Relaxed structures: amorphous Si71Mg29 oxynitride with 66% N

A learned potential made each cell by melting and quenching, and DFT then relaxed it at 0 K.

A cell of the glass, with its volume free (Mg13N38O20Si32), relaxed in r2SCAN+rVV10:
103
Lattice="10.5278 0 0 0 10.5278 0 0 0 10.5278" pbc="T T T"
N 6.749 3.581 0.161
N 9.699 2.57 0.289
Mg 7.585 5.729 0.34
N 2.88 6.536 0.321
Si 2.909 0.254 0.38
O 5.585 5.8 0.497
N 4.587 0.45 0.645
Si 2.587 4.865 0.617
Si 5.225 4.16 0.715
N 0.924 4.528 0.745
N 4.651 8.166 0.889
N 2.146 9.276 0.918
Si 5.575 9.577 0.896
N 1.959 1.462 1.196
Mg 6.186 1.615 1.418
N 8.42 7.621 1.418
Si 3.016 7.887 1.436
Si 0.389 1.986 1.522
Mg 8.388 3.313 1.804
O 8.486 5.125 1.97
O 10.157 0.584 2.07
O 2.698 4.441 2.234
O 6.39 10.111 2.231
N 5.129 3.457 2.274
Mg 3.324 2.425 2.47
Si 9.13 6.487 2.523
Si 1.035 4.626 2.638
Mg 1.438 10.103 2.634
N 0.267 6.245 2.774
N 7.833 1.775 2.95
N 0.226 3.11 2.943
N 2.813 7.503 3.127
Mg 7.376 8.568 3.192
Si 9.05 0.642 3.347
O 3.417 0.666 3.643
Si 5.247 4.38 3.744
O 5.076 6.007 3.672
Mg 5.196 10.423 3.823
Si 1.449 6.656 3.977
O 5.433 8.517 3.951
N 8.954 9.609 4.043
O 8.315 6.726 4.076
Si 4.278 7.385 4.141
O 6.816 3.991 4.162
Si 7.112 2.378 4.365
N 1.691 4.982 4.36
N 9.946 1.25 4.69
Si 0.331 2.647 4.726
O 5.878 1.416 4.803
N 1.383 9.969 4.752
Si 2.543 0.715 5.052
N 1.999 2.363 5.099
N 4.362 3.845 5.071
Si 10.198 10.135 5.143
Si 2.727 4.002 5.332
N 0.913 7.555 5.271
Si 8.056 6.588 5.696
N 3.595 7.612 5.702
O 7.75 2.512 5.892
Si 2.217 8.721 5.941
N 10.308 3.531 6.163
Mg 5.325 2.579 6.33
N 6.678 7.367 6.409
N 3.202 10.299 6.394
Si 8.686 3.533 6.736
N 8.114 5.169 6.81
Si 0.356 7.316 6.832
N 9.154 7.502 6.754
O 10.198 9.905 6.752
N 2.478 4.487 6.992
Mg 4.974 8.325 7.006
Si 0.831 4.317 7.338
Mg 2.98 6.506 7.437
Si 7.741 8.069 7.548
N 1.64 8.189 7.576
O 4.094 1.877 7.707
Mg 6.127 5.748 7.709
N 0.189 5.85 7.734
N 7.779 9.747 7.791
Si 3.704 0.349 7.913
O 5.787 3.738 8.044
Si 9.057 5.96 8.226
Si 9.476 9.914 8.203
O 5.183 10.081 8.219
N 8.436 3.113 8.376
Mg 3.639 3.57 8.452
N 4.654 6.881 8.57
O 9.926 0.851 8.733
O 0.709 3.518 8.781
N 7.856 7.036 9.013
Si 6.676 10.309 8.972
Si 6.839 3.035 9.092
O 2.69 0.083 9.2
Si 8.906 1.847 9.419
N 7.166 1.333 9.493
N 9.773 8.876 9.519
Mg 1.326 8.769 9.554
O 9.25 5.137 9.722
Si 10.42 4.026 10.106
Si 4.523 6.867 10.245
N 6.887 9.274 10.296
N 3.775 3.959 10.362
Si 8.374 8.294 10.373

A cell of the glass, with its volume free (Mg12N36O18Si30), relaxed in r2SCAN+rVV10:
96
Lattice="10.304 0 0 0 10.304 0 0 0 10.304" pbc="T T T"
O 1.285 4.978 0.048
N 5.493 6.937 0.004
Si 3.926 7.73 0.044
N 3.159 1.667 0.079
N 8.759 4.856 0.309
O 0.122 2.769 0.733
Si 9.317 9.301 0.76
Si 8.869 1.868 0.859
Si 0.022 4.397 0.879
Si 3.933 0.35 0.961
N 7.826 8.426 0.991
N 5.798 4.331 1.171
N 0.239 8.134 1.172
N 2.811 7.328 1.285
Mg 1.211 1.253 1.428
Si 7.534 4.174 1.486
N 9.533 0.463 1.559
Mg 8.928 6.847 1.842
Si 1.73 8.509 1.951
N 2.603 10.045 1.958
N 5.248 0.368 2.055
N 8.074 2.724 2.053
O 0.267 5.091 2.381
Mg 2.329 5.612 2.402
Mg 6.484 9.038 2.413
N 3.242 3.778 2.629
O 7.759 5.406 2.57
Si 4.918 4.111 2.666
O 1.101 1.958 3.339
O 5.638 2.863 3.378
Si 5.257 1.3 3.462
Mg 8.281 1.338 3.593
N 1.602 8.722 3.737
Si 3.039 9.94 3.695
Si 2.618 2.672 3.759
N 5.329 5.403 3.776
N 7.186 7.589 3.765
Si 6.95 5.928 3.922
N 3.59 1.254 4.079
Mg 0.061 4.561 4.259
O 6.47 0.768 4.383
N 2.727 6.117 4.368
O 8.7 9.785 4.412
N 3.985 8.75 4.622
Si 2.569 7.719 4.775
Si 0.489 2.08 4.98
N 9.282 2.835 5.015
Si 7.827 8.532 4.995
N 1.714 3.331 5.148
Si 4.191 5.541 5.062
N 7.857 5.189 5.195
Mg 0.133 9.225 5.252
O 0.179 5.863 5.726
N 0.906 0.712 5.834
O 4.089 4.049 5.817
O 6.492 8.961 5.918
Si 4.985 8.309 6.007
Si 8.2 3.674 6.117
N 8.884 7.769 6.072
Mg 6.767 0.76 6.325
Si 8.874 6.091 6.256
N 4.638 6.603 6.401
N 1.897 7.992 6.389
Si 2.636 3.745 6.537
O 7.09 2.688 6.73
Si 1.141 6.496 6.933
O 8.356 0.129 7.316
N 2.268 5.268 7.257
Si 1.329 1.132 7.399
N 8.816 4.765 7.431
N 4.437 9.072 7.377
N 2.517 2.47 7.705
Si 2.799 8.765 7.715
Si 3.692 6.016 7.921
Mg 8.833 8.432 7.969
O 0.268 6.993 8.192
N 2.282 10.297 8.235
O 0.057 1.602 8.285
N 5.115 1.139 8.376
Si 8.993 0.781 8.641
Si 3.434 1.32 8.708
Mg 6.537 2.585 8.656
Si 5.235 9.788 8.717
N 3.03 7.395 8.829
N 7.94 6.904 8.931
Si 8.208 5.279 8.957
O 6.682 9.123 8.96
O 6.701 4.551 9.09
N 4.129 4.866 9.1
O 9.505 9.648 9.416
N 8.101 1.747 9.666
Mg 2.605 3.65 9.718
Mg 1.214 6.931 9.921
Si 6.98 7.807 9.936
Si 5.468 5.202 10.028
N 4.306 9.396 10.139

A cell of the glass, with its volume free (Mg13N38O20Si32), relaxed in r2SCAN+rVV10:
103
Lattice="10.4103 0 0 0 10.4103 0 0 0 10.4103" pbc="T T T"
O 5.685 8.231 0.032
O 3.971 3.292 0.121
Mg 3.753 8.43 0.206
Si 8.28 3.676 0.405
O 1.905 4.741 0.454
Mg 1.82 6.779 0.808
Si 7.238 8.079 0.809
N 8.345 2.005 0.918
Si 5.327 3.377 1.032
N 7.509 9.834 1.312
O 1.938 8.716 1.436
Si 1.112 10.163 1.451
Mg 4.303 0.399 1.591
N 5.635 1.827 1.561
Si 5.054 6.143 1.63
N 8.891 7.691 1.572
O 0.323 3.013 1.671
N 8.33 4.857 1.652
Si 7.125 1.155 1.778
Si 9.36 6.118 1.755
O 3.649 6.94 1.775
N 2.323 0.81 2.025
Si 1.363 4.192 1.952
N 5.31 4.58 2.301
N 0.544 5.798 2.298
N 6.36 7.16 2.288
Si 8.811 9.237 2.401
N 10.154 10.191 2.457
Mg 9.622 1.766 2.663
N 2.557 3.608 2.976
Mg 2.953 8.365 3.114
Si 2.65 1.955 3.159
Mg 7.072 5.178 3.243
N 4.879 9.382 3.21
O 7.604 1.299 3.361
Si 6.227 8.336 3.641
N 7.942 8.9 3.919
Si 0.649 6.2 4.054
O 1.989 7.04 4.134
Mg 4.187 3.976 4.202
N 3.767 1.49 4.282
O 10.406 2.1 4.49
O 0.756 4.7 4.641
Si 4.297 10.297 4.575
N 9.636 6.869 4.742
Si 7.01 1.358 4.925
O 8.696 3.909 4.911
O 5.703 7.682 5.114
N 6.181 2.871 5.198
Si 9.182 8.556 5.155
Si 10.246 3.567 5.275
N 3.04 9.394 5.349
O 5.782 0.287 5.366
N 0.082 9.628 5.39
N 7.12 5.582 5.562
Si 10.022 0.865 5.668
Mg 3.043 7.265 5.735
N 8.352 0.95 5.869
Si 7.33 3.863 5.895
N 4.28 5.575 5.89
Si 8.609 6.389 6.08
Mg 4.441 1.975 6.206
Si 5.725 6.397 6.189
Si 1.654 9.914 6.255
N 2.886 3.302 6.384
N 1.09 1.126 6.588
N 8.43 8.037 6.693
N 0.067 3.483 6.942
O 1.71 6.836 6.985
Si 3.758 4.494 7.135
Mg 7.52 10.052 7.206
Si 1.576 2.655 7.251
N 7.772 3.495 7.495
N 9.144 5.811 7.594
O 3.978 0.913 7.74
N 1.615 9.394 7.918
N 5.181 3.869 7.999
Si 9.292 4.14 8.031
N 5.873 6.488 7.975
N 5.774 9.242 7.955
Si 1.61 7.674 8.31
Si 8.998 7.356 8.367
Si 6.518 2.882 8.51
O 9.156 10.191 8.451
O 3.055 5.009 8.552
Si 5.116 0.211 8.653
N 6.5 1.231 8.757
Si 6.199 7.943 8.843
N 1.839 2.62 8.971
Si 0.175 9.611 8.966
Mg 2.504 0.647 9.071
Si 5.678 5.146 9.07
N 0.04 7.85 9.087
O 2.619 7.397 9.53
N 7.764 7.68 9.526
N 9.473 3.83 9.644
Si 2.71 3.878 9.679
Mg 8.105 0.518 9.886
O 4.139 10.316 10.042
N 6.623 3.845 10.063
N 0.705 0.184 10.237
Mg 0.24 2.262 10.243
O 5.073 5.848 10.4

A cell of the glass, with its volume free (Mg13N38O20Si32), relaxed in r2SCAN+rVV10:
103
Lattice="10.4918 0 0 0 10.4918 0 0 0 10.4918" pbc="T T T"
Si 10.153 2.367 0.107
O 7.079 0.116 0.511
O 4.418 5.901 0.508
Mg 4.527 8.2 0.454
Si 7.498 7.344 0.583
Si 1.422 8.586 0.74
N 8.688 8.598 0.872
Mg 3.14 0.708 0.965
Mg 0.722 5.735 1.347
N 9.802 3.324 1.385
O 6.49 3.691 1.386
N 2.904 9.135 1.425
N 5.081 1.344 1.488
Mg 8.122 4.763 1.729
Si 3.925 5.454 1.969
N 7.147 6.581 2.059
N 0.491 9.119 2.097
Si 5.419 2.831 2.266
O 5.527 8.677 2.298
N 4.044 3.807 2.433
N 2.345 5.624 2.493
Si 9.318 8.988 2.477
Mg 6.36 10.401 2.577
O 2.191 0.668 2.908
Si 2.03 9.479 2.865
Si 10.196 3.56 3.028
N 9.999 5.298 2.951
Si 6.124 7.412 3.078
O 8.412 10.237 3.06
O 4.799 6.261 3.332
Si 2.612 4.188 3.381
N 1.332 3.107 3.494
O 9.278 7.841 3.666
O 5.984 2.535 3.801
Si 1.977 1.677 4.19
N 9.109 2.919 4.178
Si 9.689 6.371 4.194
O 2.233 8.881 4.279
Mg 8.186 1.032 4.592
N 5.883 0.219 4.813
N 6.372 7.771 4.774
Si 5.132 1.726 4.994
N 3.457 2.014 4.973
N 3.212 4.598 4.998
Si 4.406 5.867 4.958
N 8.457 5.639 5.185
N 1.059 1.11 5.492
Si 8.918 3.935 5.506
O 0.32 6.522 5.474
Si 6.214 9.306 5.695
N 5.822 5.414 5.827
Si 7.129 6.562 5.777
O 3.722 7.047 5.827
O 7.809 9.352 5.97
Mg 2.422 8.51 6.055
Si 3.545 3.389 6.337
O 7.633 3.378 6.362
Mg 2.141 5.737 6.386
N 5.203 2.75 6.522
Si 10.335 1.72 6.565
N 8.8 1.021 6.652
N 10.234 3.499 6.657
Si 6.231 4.085 6.83
Si 2.074 0.854 6.917
O 9.886 8.605 6.942
Si 10.367 7.06 7.05
Si 8.826 9.858 7.12
N 3.107 10.082 7.115
O 3.668 4.841 7.441
N 5.601 9.066 7.352
N 2.697 2.378 7.533
N 7.257 7.037 7.49
Mg 4.751 6.699 7.564
N 1.464 7.23 7.552
N 0.604 0.812 7.835
N 9.542 5.775 7.962
Mg 7.913 2.302 8.212
Si 10.363 4.264 8.234
Mg 4.595 1.86 8.34
Si 4.164 9.489 8.285
N 6.704 4.561 8.408
Si 6.826 8.445 8.441
Si 7.894 5.801 8.56
N 8.116 9.588 8.671
N 3.635 7.945 8.921
N 1.337 4.377 9.02
Si 1.9 7.911 9.016
Si 2.267 2.981 9.146
O 9.467 3.174 9.208
O 6.301 2.05 9.407
Si 0.643 0.425 9.45
N 4.498 0.135 9.561
Mg 2.913 5.548 9.631
O 3.764 3.332 9.744
N 1.224 9.375 9.681
N 6.347 7.928 9.96
Mg 5.654 4.024 10.114
N 1.406 1.847 10.21
O 8.137 6.008 10.206
N 9.638 0.721 10.291
Si 8.448 9.976 10.329
Si 5.744 0.893 10.466
N 1.495 7.024 10.468

A cell of the glass, with its volume free (Mg12N36O18Si30), relaxed in r2SCAN+rVV10:
96
Lattice="10.2965 0 0 0 10.2965 0 0 0 10.2965" pbc="T T T"
N 2.326 6.291 0.404
Si 1.572 0.373 0.503
N 0.806 3.543 0.541
Si 7.833 5.181 0.515
Si 1.506 7.75 0.478
O 6.526 4.134 0.636
O 7.97 9.703 0.629
N 7.409 6.794 0.714
N 2.3 9.187 0.698
Si 4.897 4.473 0.928
O 4.616 0.654 1.014
N 3.851 3.145 1.094
Si 9.688 3.112 1.249
Mg 4.174 9.007 1.27
Mg 1.013 5.321 1.557
N 0.182 7.437 1.581
N 8.928 4.612 1.701
O 1.761 1.215 1.928
Si 8.264 10.045 2.161
Si 7.065 7.383 2.261
O 7.365 1.084 2.62
N 4.669 4.856 2.628
N 5.35 7.637 2.592
N 9.915 10.112 2.649
N 9.7 2.326 2.779
Si 3.365 3.612 2.787
Si 9.982 8.426 2.826
Mg 5.166 1.153 2.858
N 8.172 8.478 2.941
Si 0.625 1.122 3.073
N 1.907 4.402 3.182
Si 8.432 4.795 3.358
N 7.246 6.058 3.414
Si 5.448 6.078 3.466
Si 8.258 2.05 3.723
N 3.776 2.35 3.869
N 7.614 3.532 4.1
N 5.552 9.857 4.142
O 9.796 5.312 4.238
Si 4.669 8.403 4.162
N 3.038 8.702 4.26
O 0.159 8.246 4.409
Si 1.179 5.034 4.519
N 1.205 1.041 4.672
Si 2.777 1.545 4.945
Mg 8.26 7.291 4.902
N 5.123 6.798 4.993
N 8.248 1.018 5.091
O 1.772 6.43 5.095
Si 1.762 8.066 5.103
Si 6.739 10.167 5.258
Mg 10.016 10.116 5.753
Mg 7.038 3.965 5.943
O 1.478 4.116 5.924
N 7.528 8.814 5.929
N 6.17 1.041 6.464
O 7.59 5.908 6.499
Si 5.706 6.332 6.523
N 3.298 1.601 6.553
N 1.293 8.682 6.696
Si 7.845 1.414 6.815
O 5.331 4.69 6.754
Mg 3.55 3.662 6.885
Si 4.75 1.15 7.423
N 7.761 2.949 7.548
Si 0.932 4.457 7.458
N 0.074 5.956 7.458
N 8.844 0.263 7.597
Si 7.896 9.083 7.56
N 5.488 7.342 7.747
Mg 2.22 0.059 7.783
Si 1.138 7.383 7.818
O 4.17 9.897 7.834
Si 8.676 6.199 7.866
O 2.64 6.717 8.049
N 0.17 3.103 8.197
N 8.481 7.744 8.363
N 2.343 4.241 8.514
Si 5.227 8.815 8.466
O 6.633 9.643 8.491
Si 8.88 3.371 8.736
Mg 6 3.819 8.721
N 4.912 2.128 8.82
N 8.313 4.993 9.127
Si 3.034 5.689 9.325
O 0.658 7.917 9.301
Si 1.478 2.969 9.444
Mg 8.661 0.62 9.605
N 2.388 1.448 9.625
N 4.661 5.245 9.711
Mg 5.881 6.819 9.691
O 4.898 8.411 9.967
O 0.117 0.319 10.17
O 8.684 2.552 10.209
Si 4.027 1.797 10.281
Mg 9.052 8.058 10.289

A cell of the glass, with its volume free (Mg13N36O19Si30), relaxed in r2SCAN+rVV10:
98
Lattice="10.3902 0 0 0 10.3902 0 0 0 10.3902" pbc="T T T"
Mg 5.897 1.156 0.176
N 5.559 5.776 0.3
N 9.907 10.201 0.377
N 0.083 6.27 0.517
N 7.237 7.756 0.71
N 5.59 3.025 0.794
O 2.843 6.588 0.769
Mg 7.959 9.603 0.802
O 9.346 2.371 1.207
Si 1 9.864 1.184
Mg 1.021 2.333 1.422
Si 4.269 5.989 1.419
Si 1.352 6.702 1.518
O 3.898 9.502 1.513
Mg 8.887 6.545 1.66
O 6.554 0.194 1.801
O 1.117 8.316 1.809
Si 4.848 3.21 2.24
Si 6.602 7.356 2.284
N 3.861 4.585 2.355
N 4.909 7.254 2.359
N 1.259 0.367 2.625
O 7.318 5.972 2.758
Mg 8.808 3.075 2.942
Si 4.053 8.614 2.885
N 1.448 5.782 2.996
N 1.668 2.93 3.258
N 7.287 8.559 3.336
Si 6.42 10.057 3.349
Si 2.432 4.409 3.363
N 4.876 2.239 3.58
N 9.712 7.321 3.604
Mg 3.489 0.776 3.75
O 2.807 8.224 3.824
Si 0.961 1.506 3.922
Mg 0.929 8.846 3.851
N 4.881 9.647 3.917
O 9.56 4.649 4.001
O 7.208 3.417 4.076
Si 0.12 5.947 4.126
N 9.717 1.817 4.347
Si 8.542 8.193 4.418
N 7.157 0.736 4.457
Si 6.253 2.189 4.578
Mg 6.899 5.385 4.601
O 9.364 9.579 4.748
O 2.917 4.504 4.967
O 5.125 6.3 5.036
Si 8.74 0.675 5.094
N 2.013 0.919 5.211
Mg 4.154 8.171 5.43
Mg 9.124 3.598 5.581
O 0.581 6.151 5.7
Si 3.959 5.508 5.834
O 7.924 7.645 5.884
O 1.303 8.674 6.011
O 6.013 2.308 6.216
Mg 2.266 2.868 6.177
N 7.481 4.649 6.46
Si 2.119 10.111 6.459
O 4.642 4.342 6.721
N 3.098 6.645 6.708
Si 1.468 7.122 6.702
N 8.781 0.869 6.837
N 0.261 3.037 6.803
N 3.681 9.59 6.851
Si 6.12 3.73 7.018
Si 7.521 8.092 7.42
Si 10.293 1.486 7.491
N 6.469 9.49 7.568
N 1.206 0.343 7.832
O 2.856 2.34 7.997
Si 7.848 0.053 8.081
Si 7.673 5.198 8.087
O 8.779 8.959 8.131
Si 4.802 9.56 8.077
Si 10.291 3.7 8.359
N 6.989 6.795 8.39
N 0.985 7.195 8.351
N 9.283 5.091 8.593
N 6.531 3.985 8.682
Mg 3.198 6.402 8.825
N 9.894 2.173 9.018
N 1.249 4.479 9.029
Mg 0.34 9.084 8.952
Si 2.5 0.961 9.145
N 4.272 0.312 9.316
Si 2.6 3.446 9.282
Si 0.294 5.923 9.273
N 3.835 4.51 9.4
N 4.682 8.175 9.383
N 7.686 0.714 9.634
Si 5.378 4.218 9.945
Si 6.146 7.186 9.895
N 2.05 9.752 10.152
Si 9.191 1.347 10.311
N 2.281 2.152 10.349
Si 3.705 9.357 10.311
